Relaxed point defects in InGa6Se10 (R32)

Each is one defect in a periodic cell, named by the atoms that it adds and removes. Nearby atoms may have rearranged, and its site needn't be the most stable one. Unless it was free, the lattice is the bulk crystal's, which may come from another functional.

Ga in place of one Se atom (Ga25In4Se39, charge -1), loosely relaxed in r2SCAN+rVV10:
68
Lattice="-6.6767 -11.5644 0 -13.3534 0 0 0 -7.7096 -11.3796" pbc="T T T"
Se -9.434 -14.497 -11.372
Se -13.306 -15.297 -11.286
Ga -13.209 -17.764 -10.568
Se -10.609 -17.753 -10.408
Se -16.706 -16.516 -10.377
Se -12.64 -11.87 -10.376
Ga -15.373 -14.438 -10.335
Ga -11.488 -14.046 -10.317
Ga -5.521 -15.393 -9.96
Ga -10.586 -10.593 -9.967
Ga -3.884 -8.607 -10.004
In -13.368 -7.7 -10.03
Se -7.214 -16.896 -9.051
Se -11 -8.37 -9.065
Se -15.117 -9.375 -9.039
Se -5.58 -9.514 -8.618
Se -5.512 -13.535 -8.519
Se -8.976 -11.53 -8.521
Se -7.23 -6.193 -8.056
Se -11.015 -14.7 -8.004
Se -15.092 -13.729 -8.001
Ga -5.574 -7.661 -7.152
Ga -17.223 -14.472 -7.119
Ga -10.588 -12.497 -7.099
In -13.346 -15.446 -7.047
Se -12.645 -11.193 -6.667
Ga -11.488 -9.04 -6.745
Ga -15.43 -8.637 -6.742
Se -3.38 -6.57 -6.691
Ga -13.097 -5.43 -6.742
Se -10.649 -5.352 -6.681
Se -13.344 -7.699 -5.809
Se -7.818 -15.418 -5.691
Se -16.124 -10.641 -5.715
Se -6.68 -11.563 -5.58
Se -9.452 -8.613 -5.645
Se -17.336 -13.919 -4.706
Se -10.054 -12.699 -4.688
Se -5.979 -8.068 -4.72
Ga -6.429 -13.834 -4.644
Ga -8.759 -10.625 -4.63
Ga -4.827 -10.221 -4.65
In -6.674 -3.848 -4.35
Ga -3.916 -6.774 -4.285
Ga -10.556 -4.798 -4.264
Ga -12.251 -11.62 -4.234
Se -8.425 -5.538 -3.37
Se -4.336 -4.571 -3.388
Se -13.902 -13.098 -3.344
Se -15.654 -7.726 -2.852
Se -12.193 -5.739 -2.861
Se -12.263 -9.786 -2.745
Se -17.694 -10.881 -2.328
Se -8.436 -9.895 -2.327
Se -0.542 -2.384 -2.337
In -6.689 -11.584 -1.354
Ga -10.546 -10.692 -1.381
Ga -17.262 -8.663 -1.411
Ga -12.194 -3.877 -1.42
Ga -4.806 -5.208 -1.066
Se -5.962 -7.385 -1.004
Ga -8.696 -4.813 -1.041
Se -10.031 -2.74 -0.998
Se -3.916 -1.546 -0.982
Ga -6.516 -1.487 -0.824
Ga -15.105 -11.521 -0.078
Se -6.63 -3.954 -0.099
Se -2.75 -4.754 -0.009

Ga in place of one Se atom (Ga25In4Se39, charge -3), loosely relaxed in r2SCAN+rVV10:
68
Lattice="-6.6767 -11.5644 0 -13.3534 0 0 0 -7.7096 -11.3796" pbc="T T T"
Se -7.733 -7.71 -11.362
Se -13.344 -15.381 -11.28
Se -2.81 -12.426 -11.325
Se -10.631 -17.776 -10.406
Se -12.631 -11.877 -10.397
Se -16.702 -16.49 -10.349
Ga -15.355 -14.4 -10.296
Ga -11.525 -14.1 -10.31
Ga -5.523 -15.39 -9.955
Ga -10.562 -10.598 -9.978
Ga -3.938 -8.631 -9.957
In -13.411 -7.688 -10.015
Ga -13.192 -17.678 -9.872
Se -11.034 -8.377 -9.092
Se -7.239 -16.875 -9.049
Se -15.122 -9.379 -9.048
Se -5.574 -13.532 -8.512
Se -8.99 -11.561 -8.523
Se -5.376 -9.652 -8.452
Se -11.186 -14.729 -7.99
Se -15.075 -13.714 -7.968
Ga -8.141 -6.788 -7.986
In -13.625 -16.031 -7.348
Ga -5.836 -7.509 -7.261
Ga -17.213 -14.4 -7.152
Ga -10.638 -12.562 -7.147
Ga -11.495 -9.026 -6.764
Se -12.651 -11.175 -6.691
Ga -15.503 -8.637 -6.75
Ga -13.163 -5.402 -6.721
Se -10.718 -5.3 -6.682
Se -3.349 -6.566 -6.649
Se -13.347 -7.7 -5.849
Se -9.413 -8.638 -5.711
Se -16.046 -10.616 -5.587
Se -1.188 -3.824 -5.644
Se -6.64 -11.537 -5.538
Se -17.343 -13.892 -4.715
Se -10.068 -12.704 -4.72
In -6.562 -3.728 -4.687
Ga -6.431 -13.814 -4.645
Ga -8.752 -10.643 -4.636
Ga -4.78 -10.178 -4.57
Se -5.93 -8.095 -4.556
Ga -12.23 -11.546 -4.266
Ga -3.907 -6.781 -4.281
Ga -10.528 -4.77 -4.273
Se -13.882 -13.046 -3.382
Se -8.373 -5.421 -3.441
Se -4.339 -4.564 -3.397
Se -12.14 -9.658 -2.874
Se -12.179 -5.688 -2.859
Se -15.626 -7.669 -2.802
Se -17.639 -10.894 -2.251
Se -8.444 -9.9 -2.336
Se -0.525 -2.33 -2.318
Ga -10.589 -10.625 -1.378
Ga -17.22 -8.651 -1.39
Ga -12.183 -3.83 -1.417
In -6.656 -11.522 -1.336
Ga -4.81 -5.186 -1.106
Ga -8.726 -4.799 -1.125
Ga -6.442 -1.584 -1.062
Se -5.952 -7.373 -0.989
Se -10.025 -2.702 -1.004
Se -3.979 -1.501 -1.008
Se -6.667 -3.879 -0.148
Se -9.439 -6.753 -0.009

Ga in place of one Se atom (Ga25In4Se39, charge +2, atomic moments summing to 0.6 μB), loosely relaxed in r2SCAN+rVV10:
68
Lattice="-6.6767 -11.5644 0 -13.3534 0 0 0 -7.7096 -11.3796" pbc="T T T"
Se -9.418 -14.48 -11.324
Se -2.832 -12.409 -11.245
Se -10.833 -17.595 -10.534
Se -16.726 -16.539 -10.306
Se -12.682 -11.91 -10.328
Ga -15.511 -14.419 -10.23
Ga -11.469 -14.067 -10.242
Ga -4.006 -8.441 -9.99
In -13.375 -7.69 -9.98
Ga -5.561 -15.41 -9.891
Ga -10.622 -10.645 -9.903
Ga -6.69 -6.542 -9.142
Se -7.266 -16.909 -9.002
Se -1.925 -9.278 -9.018
Se -11.039 -8.416 -9.015
Se -6.003 -8.987 -8.682
Se -5.525 -13.557 -8.453
Se -9.057 -11.61 -8.425
Se -11.164 -14.805 -7.953
Se -15.01 -13.914 -7.915
In -13.507 -16.054 -7.229
Ga -17.203 -14.486 -7.085
Ga -10.704 -12.612 -7.063
Ga -11.48 -9.095 -6.726
Ga -15.294 -8.443 -6.715
Ga -13.074 -5.407 -6.712
Se -12.727 -11.197 -6.616
Ga -4.914 -8.497 -6.646
Se -3.447 -6.522 -6.598
Se -10.629 -5.369 -6.649
Se -16.699 -10.365 -6.11
Se -13.277 -7.693 -5.72
Se -1.16 -3.872 -5.668
Se -6.65 -11.597 -5.521
Se -9.514 -8.623 -5.524
Se -17.335 -13.908 -4.678
Ga -8.74 -10.674 -4.662
Ga -6.424 -13.9 -4.595
Se -10.084 -12.726 -4.638
Se -6.018 -8.079 -4.523
In -6.669 -3.928 -4.502
Ga -4.973 -10.295 -4.287
Ga -12.246 -11.633 -4.247
Ga -3.936 -6.712 -4.161
Ga -10.53 -4.788 -4.238
Se -13.96 -13.064 -3.395
Se -8.418 -5.509 -3.31
Se -4.361 -4.507 -3.302
Se -11.964 -9.634 -2.837
Se -15.665 -7.755 -2.811
Se -12.178 -5.714 -2.844
Se -8.211 -9.917 -2.358
Se -0.578 -2.421 -2.298
Se -17.553 -10.939 -2.143
Ga -10.251 -10.664 -1.431
Ga -12.226 -3.887 -1.362
In -6.589 -11.698 -1.288
Ga -17.27 -8.63 -1.32
Ga -6.477 -1.642 -1.113
Ga -4.847 -5.156 -0.989
Ga -8.773 -4.782 -1.022
Se -4 -1.485 -0.955
Se -5.982 -7.339 -0.928
Se -10.073 -2.714 -0.927
Ga -12.99 -9.647 -0.604
Se -13.412 -7.359 -0.053
Se -14.461 -11.417 -0.039
Se -6.711 -3.809 -0.044

Ga in place of one Se atom (Ga25In4Se39, charge -2, atomic moments summing to 0.6 μB), loosely relaxed in r2SCAN+rVV10:
68
Lattice="-6.6767 -11.5644 0 -13.3534 0 0 0 -7.7096 -11.3796" pbc="T T T"
Se -9.436 -14.432 -11.353
Se -7.674 -7.704 -11.014
Se -10.62 -17.737 -10.378
Se -16.704 -16.49 -10.39
Ga -15.384 -14.395 -10.354
Se -12.654 -11.851 -10.392
Ga -11.521 -14.048 -10.298
Ga -13.112 -17.396 -9.978
Ga -5.51 -15.369 -9.969
Ga -10.585 -10.584 -9.97
In -13.435 -7.655 -10.033
Ga -3.952 -8.609 -9.92
Se -7.228 -16.845 -9.051
Se -11.074 -8.37 -9.081
Se -15.125 -9.359 -9.05
Se -5.5 -13.514 -8.522
Se -9.01 -11.546 -8.516
Se -5.349 -9.676 -8.398
Ga -8.182 -7.103 -8.132
Se -11.157 -14.733 -7.993
Se -15.003 -13.855 -8.01
In -13.533 -16.193 -7.457
Ga -17.168 -14.429 -7.157
Ga -5.797 -7.57 -7.162
Ga -10.643 -12.554 -7.129
Ga -11.526 -9.022 -6.751
Se -12.662 -11.181 -6.673
Ga -15.481 -8.638 -6.744
Se -3.348 -6.571 -6.653
Ga -13.136 -5.407 -6.735
Se -10.684 -5.322 -6.682
Se -13.35 -7.684 -5.824
Se -7.827 -15.383 -5.659
Se -9.43 -8.62 -5.708
Se -6.63 -11.526 -5.56
Se -16.02 -10.622 -5.585
Se -17.315 -13.895 -4.725
Ga -6.408 -13.8 -4.654
Se -10.047 -12.689 -4.712
In -6.701 -3.896 -4.702
Ga -8.729 -10.631 -4.641
Ga -4.762 -10.193 -4.591
Se -5.925 -8.102 -4.553
Ga -12.237 -11.593 -4.255
Ga -3.901 -6.764 -4.288
Ga -10.553 -4.768 -4.273
Se -4.401 -4.543 -3.458
Se -13.866 -13.131 -3.381
Se -8.433 -5.499 -3.394
Se -12.225 -9.724 -2.826
Se -15.635 -7.658 -2.811
Se -12.201 -5.659 -2.843
Se -17.653 -10.885 -2.264
Se -8.471 -9.86 -2.339
Se -0.532 -2.303 -2.335
In -6.676 -11.494 -1.357
Ga -10.594 -10.616 -1.368
Ga -17.25 -8.638 -1.42
Ga -12.196 -3.79 -1.413
Ga -4.834 -5.155 -1.139
Ga -8.732 -4.769 -1.09
Se -5.968 -7.346 -1.001
Se -10.022 -2.671 -0.989
Ga -6.463 -1.547 -1.012
Se -3.985 -1.48 -0.96
Se -6.67 -3.865 -0.122
Se -13.328 -7.589 -0.005
Se -2.8 -4.708 -0.018

Se in place of one In atom (Ga24In3Se41, charge +1), relaxed in r2SCAN+rVV10:
68
Lattice="-6.6767 -11.5644 0 -13.3534 0 0 0 -7.7096 -11.3796" pbc="T T T"
Se -9.409 -14.528 -11.373
Se -13.354 -15.403 -11.246
Se -10.732 -17.784 -10.381
Se -16.709 -16.506 -10.377
Se -12.603 -11.942 -10.365
Ga -13.178 -17.682 -10.328
Ga -15.414 -14.421 -10.316
Ga -11.47 -14.115 -10.306
Ga -5.482 -15.333 -10.031
Ga -10.506 -10.697 -10.005
Ga -4.04 -8.648 -10.023
Se -13.378 -7.691 -9.733
Se -7.26 -16.794 -9.178
Se -1.887 -9.427 -9.177
Se -10.864 -8.444 -9.168
Se -5.567 -13.552 -8.511
Se -8.925 -11.581 -8.507
Se -5.548 -9.615 -8.507
Se -11.008 -14.749 -7.99
Se -15.127 -13.711 -7.993
Se -7.275 -6.233 -8.012
In -13.366 -15.424 -7.052
Ga -17.256 -14.466 -7.103
Ga -10.557 -12.532 -7.097
Ga -5.576 -7.72 -7.099
Ga -11.425 -9.055 -6.831
Ga -15.474 -8.694 -6.804
Ga -13.147 -5.387 -6.8
Se -12.612 -11.199 -6.717
Se -3.391 -6.601 -6.712
Se -10.697 -5.347 -6.711
Se -13.348 -7.716 -5.998
Se -16.108 -10.657 -5.651
Se -9.409 -8.632 -5.667
Se -1.177 -3.861 -5.641
Se -6.675 -11.568 -5.483
Se -17.364 -13.939 -4.683
Se -10.053 -12.69 -4.669
Se -5.966 -8.07 -4.671
Ga -6.454 -13.842 -4.573
Ga -8.754 -10.617 -4.564
Ga -4.819 -10.234 -4.57
In -6.689 -3.859 -4.354
Ga -12.227 -11.554 -4.29
Ga -3.891 -6.762 -4.288
Ga -10.594 -4.823 -4.285
Se -13.948 -13.043 -3.419
Se -8.447 -5.563 -3.41
Se -4.321 -4.528 -3.43
Se -12.196 -9.663 -2.888
Se -15.615 -7.722 -2.883
Se -12.233 -5.744 -2.865
Se -17.703 -10.869 -2.196
Se -8.439 -9.894 -2.189
Se -0.547 -2.368 -2.199
Ga -10.638 -10.607 -1.409
Ga -17.209 -8.611 -1.413
Ga -12.185 -3.913 -1.398
In -6.678 -11.566 -1.235
Ga -4.779 -5.139 -1.111
Ga -8.728 -4.85 -1.095
Ga -6.503 -1.582 -1.107
Se -5.925 -7.309 -1.046
Se -10.023 -2.773 -1.028
Se -4.055 -1.486 -1.037
Se -6.667 -3.856 -0.169
Se -14.545 -11.566 -0.016
Se -2.728 -4.731 -0.023

Se in place of one In atom (Ga24In3Se41, charge -1), relaxed in r2SCAN+rVV10:
68
Lattice="-6.6767 -11.5644 0 -13.3534 0 0 0 -7.7096 -11.3796" pbc="T T T"
Se -13.308 -15.44 -11.221
Se -16.689 -16.479 -10.353
Se -10.772 -17.897 -10.328
Ga -13.189 -17.74 -10.308
Ga -15.355 -14.425 -10.316
Ga -11.425 -14.138 -10.289
Se -12.525 -11.975 -10.319
Ga -5.423 -15.216 -9.981
Ga -10.413 -10.611 -9.899
Ga -4.028 -8.809 -9.942
Se -0.857 -7.344 -9.936
Se -7.268 -16.466 -9.153
Se -15.281 -9.693 -9.185
Se -10.988 -8.46 -9.23
Se -5.328 -13.345 -8.548
Se -8.876 -11.752 -8.512
Se -5.734 -9.605 -8.512
Se -10.97 -14.802 -7.973
Se -15.049 -13.695 -7.994
Se -7.322 -6.241 -7.992
In -13.338 -15.45 -7.078
Ga -17.19 -14.411 -7.071
Ga -10.549 -12.566 -7.086
Ga -5.622 -7.74 -7.093
Ga -11.436 -9.027 -6.977
Ga -15.449 -8.78 -6.909
Ga -13.139 -5.37 -6.879
Se -3.398 -6.676 -6.765
Se -12.594 -11.215 -6.71
Se -10.679 -5.293 -6.701
Se -13.361 -7.706 -6.063
Se -9.438 -8.664 -5.723
Se -16.123 -10.656 -5.601
Se -1.109 -3.845 -5.604
Se -6.676 -11.565 -5.461
Se -10.049 -12.717 -4.655
Se -5.975 -8.068 -4.653
Se -17.331 -13.902 -4.649
Ga -8.787 -10.615 -4.588
Ga -6.432 -13.816 -4.502
Ga -4.837 -10.241 -4.52
In -6.674 -3.881 -4.378
Ga -12.209 -11.559 -4.299
Ga -3.869 -6.804 -4.336
Ga -10.585 -4.786 -4.275
Se -4.29 -4.552 -3.491
Se -13.921 -13.071 -3.43
Se -8.44 -5.563 -3.416
Se -15.611 -7.756 -2.901
Se -12.21 -9.714 -2.84
Se -12.219 -5.683 -2.837
Se -8.485 -9.89 -2.255
Se -17.787 -10.852 -2.135
Se -13.839 -2.296 -2.131
Ga -10.616 -10.648 -1.367
Ga -17.193 -8.618 -1.39
Ga -12.149 -3.871 -1.329
Ga -4.718 -5.139 -1.159
Ga -8.717 -4.869 -1.085
Ga -6.494 -1.582 -1.109
In -6.77 -11.475 -1.046
Se -5.881 -7.278 -1.027
Se -9.964 -2.787 -0.983
Se -4.053 -1.533 -1.015
Se -15.959 -4.793 -0.168
Se -6.624 -3.882 -0.203
Se -14.569 -11.57 -0.061
Se -9.426 -6.874 -0.077

Se in place of one In atom (Ga24In3Se41, charge -3), loosely relaxed in r2SCAN+rVV10:
68
Lattice="-6.6767 -11.5644 0 -13.3534 0 0 0 -7.7096 -11.3796" pbc="T T T"
Se -9.33 -14.58 -11.314
Se -13.35 -15.435 -11.214
Se -10.707 -17.838 -10.396
Se -6.946 -17.8 -10.356
Ga -13.133 -17.723 -10.364
Se -16.72 -16.564 -10.44
Ga -15.518 -14.475 -10.326
Ga -11.436 -14.183 -10.301
Se -12.541 -12.026 -10.29
Ga -5.862 -15.645 -10.002
Ga -3.853 -8.764 -9.96
Ga -10.475 -10.617 -9.855
Se -15.035 -9.281 -9.283
Se -11.279 -8.517 -9.245
Se -5.193 -13.53 -8.889
Se -5.623 -9.598 -8.617
Se -8.911 -11.732 -8.486
Se -7.741 -15.851 -8.324
Se -7.299 -6.27 -8.054
Se -11.058 -14.808 -7.951
Se -15.137 -13.774 -8.004
Ga -17.316 -14.512 -7.157
Ga -5.586 -7.758 -7.161
In -13.419 -15.478 -7.076
Ga -10.596 -12.581 -7.088
Ga -11.531 -9.04 -6.951
Ga -15.408 -8.692 -7.012
Se -3.43 -6.634 -6.76
Se -12.644 -11.258 -6.683
Se -10.794 -5.357 -6.652
Ga -13.307 -5.34 -6.584
Se -16.177 -10.655 -5.876
Se -13.396 -7.748 -5.92
Se -9.458 -8.719 -5.817
Se -6.692 -11.666 -5.525
Se -1.062 -4.174 -4.811
Se -17.358 -13.933 -4.702
Se -10.058 -12.761 -4.678
Ga -4.812 -10.269 -4.68
Se -6.01 -8.123 -4.746
Ga -8.789 -10.651 -4.637
Ga -6.453 -13.83 -4.397
Ga -3.931 -6.815 -4.36
In -6.719 -3.889 -4.374
Ga -12.202 -11.597 -4.29
Ga -10.598 -4.801 -4.253
Se -4.354 -4.563 -3.499
Se -13.922 -13.081 -3.397
Se -8.45 -5.57 -3.385
Se -15.639 -7.726 -2.954
Se -12.161 -9.737 -2.854
Se -12.024 -5.795 -2.649
Se -17.595 -10.853 -2.373
Se -8.402 -9.979 -2.353
Se -13.753 -2.236 -2.014
Ga -10.516 -10.648 -1.414
Ga -17.217 -8.634 -1.441
Ga -12.134 -3.889 -1.28
Ga -4.71 -5.204 -1.151
In -6.461 -11.42 -1.056
Se -5.903 -7.293 -1.141
Ga -6.434 -1.606 -1.081
Ga -8.705 -4.887 -1.041
Se -4.003 -1.53 -1.037
Se -9.949 -2.799 -0.927
Se -15.921 -4.827 -0.238
Se -6.596 -3.898 -0.193
Se -14.519 -11.585 -0.064

Se in place of one In atom (Ga24In3Se41, charge -5), loosely relaxed in r2SCAN+rVV10:
68
Lattice="-6.6767 -11.5644 0 -13.3534 0 0 0 -7.7096 -11.3796" pbc="T T T"
Se -13.385 -15.377 -11.243
Se -12.428 -11.845 -10.456
Se -10.789 -17.769 -10.363
Se -16.732 -16.37 -10.415
Ga -15.47 -14.319 -10.41
Ga -13.214 -17.667 -10.341
Ga -11.508 -14.065 -10.341
Ga -5.653 -15.346 -10.084
Ga -9.909 -11.143 -10.057
Ga -3.944 -8.689 -9.919
Se -11.817 -7.409 -9.66
Se -7.305 -16.899 -9.42
Se -1.819 -9.301 -9.126
Se -10.146 -8.923 -8.932
Se -5.469 -13.447 -8.713
Se -5.683 -9.532 -8.54
Se -15.143 -13.653 -8.071
Se -11.106 -14.801 -7.99
Se -8.764 -11.907 -8.022
Se -7.304 -6.221 -8.013
Ga -17.313 -14.455 -7.22
In -13.474 -15.388 -7.065
Ga -5.582 -7.699 -7.082
Ga -13.129 -5.519 -7.143
Ga -10.59 -12.685 -6.905
Ga -11.326 -9.189 -6.84
Ga -15.446 -8.726 -6.845
Se -10.676 -5.341 -6.824
Se -3.393 -6.606 -6.7
Se -12.621 -11.29 -6.645
Se -13.278 -7.76 -6.081
Se -7.743 -15.439 -5.954
Se -16.174 -10.595 -5.567
Se -6.68 -11.548 -5.469
Se -9.578 -8.665 -5.337
Se -17.361 -13.922 -4.86
Se -6.013 -8.049 -4.686
Ga -6.475 -13.921 -4.638
Se -10.109 -12.739 -4.47
Ga -8.726 -10.671 -4.419
Ga -4.876 -10.269 -4.402
Ga -10.56 -4.798 -4.36
In -6.834 -3.899 -4.351
Ga -3.95 -6.758 -4.306
Ga -12.246 -11.566 -4.222
Se -4.395 -4.501 -3.521
Se -13.96 -13.057 -3.387
Se -8.506 -5.518 -3.298
Se -12.258 -5.693 -2.999
Se -15.687 -7.66 -2.865
Se -12.323 -9.711 -2.789
Se -0.58 -2.331 -2.389
Se -18.071 -10.77 -2.08
Se -8.403 -9.951 -2.148
Se -10.177 -2.512 -1.734
Ga -12.195 -3.759 -1.577
Ga -10.571 -10.522 -1.416
Ga -17.306 -8.645 -1.44
Se -5.94 -7.175 -1.111
Ga -4.786 -5.03 -1.143
Ga -6.514 -1.529 -1.058
Se -4.084 -1.429 -0.975
Ga -9.028 -4.434 -0.792
Se -9.527 -6.741 -0.152
Se -2.661 -4.624 -0.17
Se -6.689 -3.786 -0.165
In -0.439 -0.321 -0.201
Se -14.614 -11.488 -0.083

Se in place of one In atom (Ga24In3Se41, charge -2, atomic moments summing to 0.6 μB), loosely relaxed in r2SCAN+rVV10:
68
Lattice="-6.6767 -11.5644 0 -13.3534 0 0 0 -7.7096 -11.3796" pbc="T T T"
Se -13.321 -15.444 -11.239
Se -16.7 -16.488 -10.387
Se -12.54 -11.996 -10.352
Se -10.806 -17.904 -10.346
Ga -13.213 -17.757 -10.349
Ga -15.372 -14.43 -10.338
Ga -11.426 -14.146 -10.318
Ga -5.432 -15.228 -10.009
Ga -4.029 -8.814 -9.953
Ga -10.456 -10.607 -9.926
Se -1.04 -7.159 -9.628
Se -15.277 -9.675 -9.215
Se -11.1 -8.476 -9.237
Se -7.312 -16.333 -9.052
Se -5.316 -13.341 -8.575
Se -8.892 -11.715 -8.537
Se -5.747 -9.596 -8.528
Se -10.967 -14.787 -7.992
Se -15.053 -13.701 -8.014
Se -7.316 -6.233 -8.015
In -13.335 -15.445 -7.097
Ga -17.197 -14.409 -7.084
Ga -10.541 -12.55 -7.093
Ga -5.611 -7.732 -7.11
Ga -15.419 -8.777 -6.951
Ga -11.432 -9.018 -6.95
Se -3.388 -6.675 -6.775
Ga -13.137 -5.35 -6.836
Se -12.59 -11.214 -6.711
Se -10.668 -5.29 -6.713
Se -13.355 -7.698 -6.037
Se -9.425 -8.671 -5.694
Se -16.085 -10.638 -5.626
Se -6.672 -11.575 -5.48
Se -1.108 -3.897 -5.503
Se -17.325 -13.907 -4.663
Se -10.037 -12.709 -4.67
Se -5.972 -8.062 -4.681
Ga -4.809 -10.236 -4.561
Ga -6.435 -13.809 -4.482
Ga -8.742 -10.61 -4.517
Ga -3.865 -6.801 -4.355
In -6.671 -3.874 -4.394
Ga -12.199 -11.564 -4.303
Ga -10.575 -4.787 -4.289
Se -4.296 -4.543 -3.503
Se -13.925 -13.068 -3.445
Se -8.428 -5.558 -3.428
Se -15.596 -7.689 -2.9
Se -12.191 -9.726 -2.84
Se -12.161 -5.746 -2.842
Se -17.753 -10.829 -2.234
Se -8.393 -10.032 -2.168
Se -13.835 -2.31 -2.152
Ga -10.571 -10.652 -1.386
Ga -17.185 -8.644 -1.448
Ga -12.193 -3.892 -1.38
Ga -4.723 -5.145 -1.176
Se -5.879 -7.283 -1.055
Ga -8.733 -4.874 -1.097
Ga -6.511 -1.581 -1.116
Se -9.994 -2.801 -1.003
Se -4.08 -1.543 -1.025
In -6.579 -11.588 -0.689
Se -15.979 -4.782 -0.162
Se -6.64 -3.888 -0.224
Se -14.61 -11.586 -0.076
Se -9.42 -6.889 -0.09

Se in place of one In atom (Ga24In3Se41, charge -4, atomic moments summing to 0.6 μB), loosely relaxed in r2SCAN+rVV10:
68
Lattice="-6.6767 -11.5644 0 -13.3534 0 0 0 -7.7096 -11.3796" pbc="T T T"
Se -13.388 -15.378 -11.227
Se -16.752 -16.378 -10.41
Ga -15.466 -14.335 -10.384
Se -12.43 -11.876 -10.394
Se -10.805 -17.768 -10.339
Ga -13.228 -17.67 -10.336
Ga -11.499 -14.093 -10.299
Ga -5.665 -15.331 -10.049
Ga -9.901 -11.154 -9.996
Ga -3.97 -8.701 -9.926
Se -11.949 -7.536 -9.814
Se -7.32 -16.863 -9.344
Se -1.797 -9.246 -9.268
Se -10.181 -8.89 -8.936
Se -5.48 -13.427 -8.684
Se -5.7 -9.532 -8.537
Se -15.152 -13.655 -8.056
Se -11.108 -14.814 -7.953
Se -8.754 -11.928 -7.995
Se -7.321 -6.218 -8.009
Ga -17.324 -14.442 -7.209
Ga -5.582 -7.683 -7.103
Ga -13.164 -5.44 -7.067
In -13.487 -15.393 -7.049
Ga -15.413 -8.698 -6.968
Ga -10.59 -12.692 -6.883
Ga -11.32 -9.176 -6.82
Se -10.706 -5.332 -6.821
Se -3.386 -6.598 -6.731
Se -12.608 -11.275 -6.634
Se -13.29 -7.743 -6.112
Se -7.787 -15.413 -5.82
Se -16.156 -10.576 -5.692
Se -6.675 -11.56 -5.427
Se -9.53 -8.67 -5.35
Se -17.365 -13.933 -4.834
Se -5.999 -8.035 -4.699
Ga -6.457 -13.887 -4.579
Ga -4.829 -10.218 -4.503
Se -10.111 -12.744 -4.445
Ga -8.736 -10.687 -4.417
Ga -3.927 -6.748 -4.332
Ga -10.575 -4.814 -4.336
In -6.853 -3.897 -4.339
Ga -12.247 -11.558 -4.21
Se -4.409 -4.507 -3.517
Se -13.98 -13.039 -3.396
Se -8.525 -5.514 -3.281
Se -12.285 -5.715 -2.985
Se -15.675 -7.655 -2.88
Se -12.277 -9.683 -2.795
Se -0.606 -2.412 -2.293
Se -17.89 -10.776 -2.186
Se -8.409 -9.982 -2.101
Se -10.21 -2.535 -1.7
Ga -12.171 -3.846 -1.495
Ga -10.61 -10.549 -1.365
Ga -17.297 -8.599 -1.434
Ga -4.813 -5.057 -1.153
Se -5.967 -7.207 -1.097
Ga -6.544 -1.532 -1.07
Se -4.112 -1.44 -0.981
In -6.778 -11.791 -0.655
Ga -9.035 -4.432 -0.731
Se -6.694 -3.784 -0.162
Se -14.625 -11.476 -0.099
Se -9.531 -6.749 -0.14
Se -2.705 -4.655 -0.146

Se in place of one Ga atom (Ga23In4Se41, charge +1), loosely relaxed in r2SCAN+rVV10:
68
Lattice="-6.6767 -11.5644 0 -13.3534 0 0 0 -7.7096 -11.3796" pbc="T T T"
Se -13.276 -15.487 -11.26
Se -7.835 -7.729 -11.317
Se -15.316 -14.045 -10.46
Se -12.632 -11.922 -10.491
Se -10.646 -17.795 -10.384
Se -17.001 -17.059 -10.436
Ga -11.487 -14.103 -10.4
Ga -13.095 -17.707 -10.314
Se -3.977 -12.489 -10.24
Ga -5.595 -15.793 -10.1
In -13.313 -7.854 -10.112
Ga -10.584 -10.647 -10.04
Ga -3.888 -8.643 -9.917
Se -7.364 -17.091 -9.111
Se -15.123 -9.421 -9.024
Se -11.024 -8.482 -9.045
Se -5.548 -13.723 -8.658
Se -8.959 -11.545 -8.584
Se -5.508 -9.505 -8.442
Se -10.948 -14.693 -8.078
Se -15.011 -13.622 -8.108
Se -7.204 -6.176 -7.993
Ga -17.094 -14.566 -7.207
In -13.224 -15.4 -7.069
Ga -10.568 -12.481 -7.149
Ga -5.5 -7.613 -7.04
Ga -13.015 -5.545 -6.89
Se -10.552 -5.409 -6.815
Se -12.651 -11.223 -6.672
Ga -11.477 -9.081 -6.74
Ga -15.417 -8.593 -6.739
Se -3.33 -6.491 -6.557
Se -7.373 -14.988 -6.471
Se -13.32 -7.682 -5.789
Se -6.655 -11.468 -5.652
Se -9.43 -8.626 -5.667
Se -16.031 -10.547 -5.589
Se -17.215 -13.901 -4.846
Ga -6.311 -13.716 -4.758
Se -10.021 -12.72 -4.742
Ga -4.819 -10.173 -4.676
Ga -8.753 -10.627 -4.636
Se -5.959 -8.006 -4.646
Ga -10.533 -4.79 -4.405
Ga -12.177 -11.585 -4.273
In -6.6 -3.795 -4.316
Ga -3.885 -6.768 -4.144
Se -8.415 -5.502 -3.47
Se -13.903 -13.025 -3.363
Se -4.328 -4.559 -3.14
Se -12.207 -5.69 -3.021
Se -12.178 -9.732 -2.83
Se -15.665 -7.625 -2.613
Se -0.589 -2.426 -2.548
Se -17.721 -10.929 -2.429
Se -8.434 -9.952 -2.316
Ga -12.23 -3.848 -1.536
In -6.667 -11.669 -1.444
Ga -10.562 -10.671 -1.402
Ga -17.287 -8.783 -1.345
Ga -8.9 -4.771 -1.192
Se -10.124 -2.66 -1.098
Ga -6.455 -1.549 -1.051
Se -6.093 -7.481 -1.042
Ga -5.187 -5.25 -0.967
Se -4.008 -1.556 -0.936
Se -9.449 -6.778 -0.115
Se -6.927 -3.797 -0.148
